Relaxed crystal structures

MgMnSi (P4/nmm), relaxed in r2SCAN+rVV10:
{"group": "P4/nmm", "origin": 2, "cell": {"a": 3.934, "c": 6.413}, "sites": [["Mg", "2c", 0.25, 0.25, 0.3376], ["Mn", "2a", 0.75, 0.25, 0], ["Si", "2c", 0.25, 0.25, 0.7642]]}

LiMnAs (Pnma), relaxed in r2SCAN+rVV10:
{"group": "Pnma", "cell": {"a": 6.765, "b": 4.048, "c": 7.414}, "sites": [["Li", "4c", 0.0265, 0.25, 0.6683], ["Mn", "4c", 0.1358, 0.25, 0.0653], ["As", "4c", 0.266, 0.25, 0.3837]]}
